Relaxed structures: Y5P4Sb

Biaxial strain was applied to Y5P4Sb in the (10-10) plane. Positive strain is tensile. Indices refer to the conventional cell of the ordered crystal (R-3m). The atoms and the rest of the lattice relaxed, so that the only stress is the imposed one.

Y5P4Sb (R-3m), relaxed in PBEsol (VASP):
{"group": "R-3m", "cell": {"a": 4.0, "c": 50.148}, "sites": [["P", "6c", 0, 0, 0.0963], ["P", "6c", 0, 0, 0.3013], ["Sb", "3b", 0, 0, 0.5], ["Y", "3a", 0, 0, 0], ["Y", "6c", 0, 0, 0.2064], ["Y", "6c", 0, 0, 0.3968]]}

Y5P4Sb (R-3m), -1.5% biaxial strain in the (10-10) plane, relaxed in r2SCAN (VASP):
{"group": "C2/m", "cell": {"a": 7.104, "b": 3.999, "c": 16.806, "beta": 97.73}, "sites": [["P", "4i", 0.0954, 0, 0.2898], ["P", "4i", 0.1984, 0.5, 0.0965], ["Sb", "2d", 0, 0.5, 0.5], ["Y", "2a", 0, 0, 0], ["Y", "4i", 0.1035, 0.5, 0.8087], ["Y", "4i", 0.2072, 0, 0.6177]]}

Y5P4Sb (R-3m), -1.5% biaxial strain in the (10-10) plane, relaxed in PBEsol (VASP):
{"group": "C2/m", "cell": {"a": 7.007, "b": 3.94, "c": 16.611, "beta": 97.6}, "sites": [["P", "4i", 0.0953, 0, 0.2891], ["P", "4i", 0.1984, 0.5, 0.0962], ["Sb", "2d", 0, 0.5, 0.5], ["Y", "2a", 0, 0, 0], ["Y", "4i", 0.1036, 0.5, 0.8094], ["Y", "4i", 0.2075, 0, 0.619]]}

Y5P4Sb (R-3m), -3% biaxial strain in the (10-10) plane, relaxed in r2SCAN (VASP):
{"group": "C2/m", "cell": {"a": 7.184, "b": 3.938, "c": 16.541, "beta": 97.54}, "sites": [["P", "4i", 0.0942, 0, 0.2899], ["P", "4i", 0.198, 0.5, 0.0965], ["Sb", "2d", 0, 0.5, 0.5], ["Y", "2a", 0, 0, 0], ["Y", "4i", 0.1041, 0.5, 0.8085], ["Y", "4i", 0.2086, 0, 0.6173]]}

Y5P4Sb (R-3m), -3% biaxial strain in the (10-10) plane, relaxed in PBEsol (VASP):
{"group": "C2/m", "cell": {"a": 7.09, "b": 3.88, "c": 16.346, "beta": 97.32}, "sites": [["P", "4i", 0.0942, 0, 0.2891], ["P", "4i", 0.198, 0.5, 0.0962], ["Sb", "2d", 0, 0.5, 0.5], ["Y", "2a", 0, 0, 0], ["Y", "4i", 0.1041, 0.5, 0.8094], ["Y", "4i", 0.2087, 0, 0.619]]}

Y5P4Sb (R-3m), -4.5% biaxial strain in the (10-10) plane, relaxed in r2SCAN (VASP):
{"group": "C2/m", "cell": {"a": 7.269, "b": 3.877, "c": 16.275, "beta": 97.34}, "sites": [["P", "4i", 0.0931, 0, 0.2899], ["P", "4i", 0.1977, 0.5, 0.0965], ["Sb", "2d", 0, 0.5, 0.5], ["Y", "2a", 0, 0, 0], ["Y", "4i", 0.1047, 0.5, 0.8084], ["Y", "4i", 0.2103, 0, 0.6172]]}

Y5P4Sb (R-3m), -4.5% biaxial strain in the (10-10) plane, relaxed in PBEsol (VASP):
{"group": "C2/m", "cell": {"a": 7.185, "b": 3.82, "c": 16.077, "beta": 96.98}, "sites": [["P", "4i", 0.0931, 0, 0.2892], ["P", "4i", 0.1977, 0.5, 0.0962], ["Sb", "2d", 0, 0.5, 0.5], ["Y", "2a", 0, 0, 0], ["Y", "4i", 0.1047, 0.5, 0.8094], ["Y", "4i", 0.2103, 0, 0.6189]]}

Y5P4Sb (R-3m), -4.5% biaxial strain in the (10-10) plane, other dimensions held, relaxed in r2SCAN (VASP):
{"group": "C2/m", "cell": {"a": 7.032, "b": 3.877, "c": 16.315, "beta": 98.26}, "sites": [["P", "4i", 0.0948, 0, 0.2897], ["P", "4i", 0.1983, 0.5, 0.0965], ["Sb", "2d", 0, 0.5, 0.5], ["Y", "2a", 0, 0, 0], ["Y", "4i", 0.1035, 0.5, 0.8086], ["Y", "4i", 0.2075, 0, 0.6176]]}

Y5P4Sb (R-3m), -4.5% biaxial strain in the (10-10) plane, other dimensions held, relaxed in PBEsol (VASP):
{"group": "C2/m", "cell": {"a": 6.929, "b": 3.82, "c": 16.13, "beta": 98.23}, "sites": [["P", "4i", 0.0951, 0, 0.289], ["P", "4i", 0.1983, 0.5, 0.0962], ["Sb", "2d", 0, 0.5, 0.5], ["Y", "2a", 0, 0, 0], ["Y", "4i", 0.1034, 0.5, 0.8094], ["Y", "4i", 0.2073, 0, 0.6189]]}
